Relaxed structures: P63/mmc Zr(10-11) on F-43m CdS(110)

5 cells of Zr(10-11) on 4 of CdS(110), with [4-51-3] along [1-1-1]; the film is strained by +2.5% and +0.1% in the plane and −1.2% along its normal. The learned potential PET-MAD placed the film on the substrate, for up to three pairs of terminations. DFT then relaxed up to 6 Å on each side of the interface, with the rest of the substrate held and the rest of the film rigid, and the same atoms of each slab alone.

The interface (Cd44S44Zr50), relaxed in r2SCAN+rVV10:
138
Lattice="8.2902 5.862 0 -8.2902 5.862 0 0 0 46.08" pbc="T T F"
S -2.065 1.59 7.106
S 2.08 1.59 7.106
S -2.065 7.452 7.106
S 2.08 7.452 7.106
Cd 0.007 0.443 7.755
Cd -4.138 6.305 7.755
Cd 0.007 6.305 7.755
Cd 4.152 6.305 7.755
Cd -2.067 2.965 9.203
Cd 2.078 2.965 9.203
Cd -2.067 8.827 9.203
Cd 2.078 8.827 9.203
S -4.14 4.418 9.372
S 0.006 4.418 9.372
S 4.151 4.418 9.372
S 0.005 10.28 9.372
S -2.069 1.511 11.344
S 2.076 1.511 11.344
S -2.069 7.373 11.344
S 2.076 7.373 11.344
Cd 0.003 0.048 11.438
Cd -4.142 5.91 11.438
Cd 0.003 5.91 11.438
Cd 4.149 5.91 11.438
Cd -2.072 2.931 13.448
Cd 2.072 2.931 13.448
S -4.145 4.396 13.448
S 0 4.396 13.448
S 4.145 4.396 13.448
Cd -2.073 8.793 13.448
Cd 2.072 8.793 13.448
S 0 10.258 13.448
Cd 0 0 15.521
S -2.073 1.466 15.521
S 2.073 1.466 15.521
Cd -4.145 5.862 15.521
Cd 0 5.862 15.521
Cd 4.145 5.862 15.521
S -2.072 7.327 15.521
S 2.072 7.327 15.521
Cd -2.072 2.931 17.593
Cd 2.072 2.931 17.593
S -4.145 4.396 17.593
S 0 4.396 17.593
S 4.145 4.396 17.593
Cd -2.073 8.793 17.593
Cd 2.072 8.793 17.593
S 0 10.258 17.593
Cd 0 0 19.666
S -2.073 1.466 19.666
S 2.073 1.466 19.666
Cd -4.145 5.862 19.666
Cd 0 5.862 19.666
Cd 4.145 5.862 19.666
S -2.072 7.327 19.666
S 2.072 7.327 19.666
Cd -2.072 2.931 21.738
Cd 2.072 2.931 21.738
S -4.145 4.396 21.738
S 0 4.396 21.738
S 4.145 4.396 21.738
Cd -2.073 8.793 21.738
Cd 2.072 8.793 21.738
S 0 10.258 21.738
Cd 0.001 6.231 23.535
S -6.196 7.196 23.71
S 6.201 7.196 23.711
Cd -3.996 5.832 23.781
Cd 4 5.832 23.781
S -2.124 7.522 23.903
S 2.128 7.522 23.902
Cd 0.003 11.575 23.943
Cd -1.723 3.288 25.459
Cd 1.73 3.285 25.462
S 0.004 5.112 25.83
S -3.985 4.378 25.889
S 3.993 4.377 25.889
Cd -2.724 7.734 26.526
Cd 2.727 7.737 26.524
S 0.016 10.642 26.465
Cd -5.426 6.786 26.649
Cd 5.428 6.792 26.648
Cd 0 1.521 26.968
Cd 0.002 8.257 27.142
Zr -3.439 5.411 28.446
Zr 3.442 5.41 28.44
Zr 0.001 5.537 28.4
S -1.664 3.723 28.71
S 1.666 3.724 28.71
S -5.109 3.664 28.829
S 5.112 3.666 28.83
Zr -6.831 5.421 28.978
Zr 6.837 5.421 28.973
Zr -4.979 7.892 29.545
Zr 4.982 7.891 29.546
Zr -1.603 7.817 29.665
Zr 1.605 7.817 29.666
Zr 0.002 2.191 29.838
Zr -1.707 4.238 31.318
Zr 1.707 4.239 31.318
Zr -4.971 4.14 31.377
Zr 4.972 4.142 31.377
Zr 0.001 9.976 31.465
Zr -3.323 6.727 31.901
Zr 3.326 6.728 31.904
Zr -6.585 6.743 31.957
Zr 0.002 6.733 31.981
Zr 6.589 6.743 31.955
Zr -3.315 2.779 33.866
Zr 0.001 2.779 33.866
Zr 3.317 2.779 33.866
Zr -1.657 8.641 33.866
Zr 1.659 8.641 33.866
Zr -4.969 5.459 34.32
Zr -1.653 5.459 34.32
Zr 1.663 5.459 34.32
Zr 4.979 5.459 34.32
Zr 0.005 11.321 34.32
Zr -1.656 1.477 36.263
Zr 1.66 1.477 36.263
Zr -3.314 7.339 36.263
Zr 0.002 7.339 36.263
Zr 3.318 7.339 36.263
Zr -3.297 4.126 36.798
Zr 0.019 4.126 36.798
Zr 3.335 4.126 36.798
Zr -1.639 9.988 36.798
Zr 1.677 9.988 36.798
Zr 0 0.315 38.585
Zr -4.974 6.177 38.585
Zr -1.658 6.177 38.585
Zr 1.658 6.177 38.585
Zr 4.974 6.177 38.585
Zr -1.645 2.902 39.035
Zr 1.671 2.902 39.035
Zr -3.303 8.764 39.035
Zr 0.013 8.764 39.035
Zr 3.329 8.764 39.035

The strained slab of P63/mmc Zr(10-11) alone (Zr50), relaxed in r2SCAN+rVV10:
50
Lattice="8.2902 5.862 0 -8.2902 5.862 0 0 0 23.04" pbc="T T F"
Zr -6.626 5.479 6.548
Zr -3.309 5.478 6.548
Zr 0.007 5.479 6.548
Zr 3.323 5.479 6.548
Zr 6.639 5.479 6.548
Zr 0.007 2.24 7.03
Zr -4.967 8.102 7.03
Zr -1.651 8.102 7.03
Zr 1.665 8.102 7.03
Zr 4.981 8.102 7.03
Zr -4.967 4.243 8.826
Zr -1.651 4.243 8.826
Zr 1.665 4.243 8.826
Zr 4.981 4.243 8.826
Zr 0.007 10.105 8.826
Zr -6.624 6.891 9.329
Zr -3.308 6.891 9.329
Zr 0.008 6.891 9.329
Zr 3.324 6.891 9.329
Zr 6.64 6.891 9.329
Zr -3.309 2.854 11.296
Zr 0.007 2.854 11.296
Zr 3.323 2.854 11.296
Zr -1.651 8.716 11.296
Zr 1.665 8.716 11.296
Zr -4.964 5.533 11.75
Zr -1.648 5.533 11.75
Zr 1.668 5.533 11.75
Zr 4.984 5.533 11.75
Zr 0.01 11.395 11.75
Zr -1.65 1.551 13.693
Zr 1.666 1.551 13.693
Zr -3.308 7.413 13.693
Zr 0.008 7.413 13.693
Zr 3.324 7.413 13.693
Zr -3.291 4.2 14.228
Zr 0.025 4.2 14.228
Zr 3.341 4.2 14.228
Zr -1.633 10.062 14.228
Zr 1.683 10.062 14.228
Zr 0.006 0.39 16.015
Zr -4.968 6.252 16.015
Zr -1.652 6.252 16.015
Zr 1.664 6.252 16.015
Zr 4.98 6.252 16.015
Zr -1.639 2.976 16.466
Zr 1.677 2.976 16.466
Zr -3.297 8.838 16.466
Zr 0.019 8.838 16.466
Zr 3.335 8.838 16.466
